Relaxed structures from a DFT study of gaseous AlMe2(NHtBu); name: (tert-butylamido)dimethylaluminium

They can include metastable forms and fragments. An ion may have rearranged or come apart. Learned potentials proposed many of the starting structures.

The neutral form of AlMe2(NHtBu) (1 Al, 6 C, 16 H and 1 N atoms, singlet), relaxed in ωB97X-D3(BJ):
24
pbc="F F F"
Al 0.849 -1.368 -0.538
C -0.628 -2.617 -0.818
H -1.333 -2.257 -1.587
H -1.22 -2.78 0.098
H -0.253 -3.599 -1.15
C 2.696 -1.899 -0.902
H 2.987 -2.766 -0.284
H 3.429 -1.097 -0.712
H 2.816 -2.216 -1.953
C -0.543 2.373 -0.511
C -0.46 1.167 0.439
C -0.242 1.662 1.878
C -1.766 0.372 0.367
N 0.656 0.304 0.043
H -0.71 2.035 -1.545
H -1.362 3.054 -0.228
H 0.398 2.948 -0.489
H -1.057 2.329 2.202
H -0.189 0.808 2.572
H 0.705 2.221 1.955
H -2.619 1.003 0.662
H -1.95 0.007 -0.655
H -1.734 -0.497 1.043
H 1.529 0.814 0.115

The cation of AlMe2(NHtBu) (1 Al, 6 C, 16 H and 1 N atoms, charge +1, doublet), relaxed in ωB97X-D3(BJ):
24
pbc="F F F"
Al 0.552 -1.466 -0.677
C -0.761 -2.169 -1.894
H -1.468 -1.414 -2.272
H -1.343 -2.972 -1.409
H -0.262 -2.624 -2.767
C 1.943 -2.165 0.455
H 1.627 -3.112 0.923
H 2.256 -1.474 1.253
H 2.839 -2.392 -0.151
C -1.167 2.155 -0.441
C -0.257 1.152 0.294
C 0.7 1.896 1.256
C -1.066 0.078 1.028
N 0.571 0.475 -0.687
H -1.825 1.642 -1.158
H -1.795 2.671 0.3
H -0.575 2.913 -0.976
H 0.094 2.42 2.009
H 1.372 1.195 1.772
H 1.304 2.643 0.719
H -1.68 0.519 1.826
H -1.758 -0.441 0.344
H -0.402 -0.652 1.53
H 1.1 1.119 -1.277

The anion of AlMe2(NHtBu) (1 Al, 6 C, 16 H and 1 N atoms, charge -1, doublet), relaxed in ωB97X-D3(BJ):
24
pbc="F F F"
Al -0.257 1.741 -0.165
C 0.092 3.086 1.282
H 1.158 3.133 1.57
H -0.488 2.82 2.19
H -0.211 4.105 0.981
C -2.195 1.669 -0.679
H -2.584 2.694 -0.826
H -2.78 1.202 0.14
H -2.401 1.104 -1.604
C -0.547 -1.379 -1.142
C 0.571 -1.173 -0.113
C 0.466 -2.271 0.965
C 1.935 -1.3 -0.822
N 0.411 0.137 0.496
H -1.532 -1.276 -0.662
H -0.478 -2.377 -1.609
H -0.479 -0.617 -1.936
H 0.586 -3.283 0.537
H 1.249 -2.131 1.731
H -0.512 -2.21 1.468
H 2.067 -2.287 -1.301
H 2.027 -0.513 -1.587
H 2.756 -1.159 -0.096
H 1.145 0.287 1.181
